Relaxed crystal structures

Pd3GeO8 (R-3m), relaxed in r2SCAN:
{"group": "R-3m", "cell": {"a": 6.052, "c": 14.176}, "sites": [["Ge", "3a", 0, 0, 0], ["Pd", "9d", 0.5, 0, 0.5], ["O", "6c", 0, 0, 0.2361], ["O", "18h", 0.1428, 0.8572, 0.0839]]}

Ni3GeO8 (R-3m), relaxed in r2SCAN:
{"group": "R-3m", "cell": {"a": 5.548, "c": 13.837}, "sites": [["Ge", "3a", 0, 0, 0], ["Ni", "9d", 0.5, 0, 0.5], ["O", "6c", 0, 0, 0.2344], ["O", "18h", 0.1508, 0.8492, 0.0891]]}

NiPd3O8 (R-3m), relaxed in r2SCAN:
{"group": "R-3m", "cell": {"a": 6.054, "c": 13.916}, "sites": [["Ni", "3a", 0, 0, 0], ["Pd", "9d", 0.5, 0, 0.5], ["O", "6c", 0, 0, 0.2381], ["O", "18h", 0.1407, 0.8593, 0.0824]]}

Ni3PdO8 (R-3m), relaxed in r2SCAN:
{"group": "R-3m", "cell": {"a": 5.545, "c": 14.522}, "sites": [["Pd", "3a", 0, 0, 0], ["Ni", "9d", 0.5, 0, 0.5], ["O", "6c", 0, 0, 0.2321], ["O", "18h", 0.1522, 0.8478, 0.0941]]}

NiPd3O8 (P4332), relaxed in r2SCAN:
{"group": "P4_332", "cell": {"a": 8.381}, "sites": [["Ni", "4b", 0.625, 0.625, 0.625], ["Pd", "12d", 0.125, 0.3657, 0.8843], ["O", "8c", 0.3965, 0.3965, 0.3965], ["O", "24e", 0.6145, 0.6207, 0.402]]}

Pd3RuO8 (R-3m), relaxed in r2SCAN:
{"group": "R-3m", "cell": {"a": 6.086, "c": 14.822}, "sites": [["Ru", "3a", 0, 0, 0], ["Pd", "9d", 0.5, 0, 0.5], ["O", "6c", 0, 0, 0.2343], ["O", "18h", 0.1425, 0.8575, 0.0878]]}

NiPd3O8 (R-3m), relaxed in r2SCANh:
{"group": "R-3m", "cell": {"a": 6.021, "c": 13.84}, "sites": [["Ni", "3a", 0, 0, 0], ["Pd", "9d", 0.5, 0, 0.5], ["O", "6c", 0, 0, 0.2379], ["O", "18h", 0.1406, 0.8594, 0.0825]]}

NiPd3O8 (C2/m), relaxed in r2SCAN:
{"group": "C2/m", "cell": {"a": 8.83, "b": 6.053, "c": 6.285, "beta": 134.55}, "sites": [["Ni", "2a", 0, 0, 0], ["Pd", "2b", 0, 0.5, 0], ["Pd", "4h", 0, 0.2498, 0.5], ["O", "4i", 0.2982, 0, 0.346], ["O", "4i", 0.8057, 0, 0.3561], ["O", "8j", 0.0482, 0.2394, 0.8609]]}

NiPd3O8 (P-3m1), relaxed in r2SCAN:
{"group": "P-3m1", "cell": {"a": 5.966, "c": 4.455}, "sites": [["Ni", "1a", 0, 0, 0], ["Pd", "3e", 0.5, 0, 0], ["O", "2d", "1/3", "2/3", 0.7744], ["O", "6i", 0.1579, 0.8421, 0.2137]]}
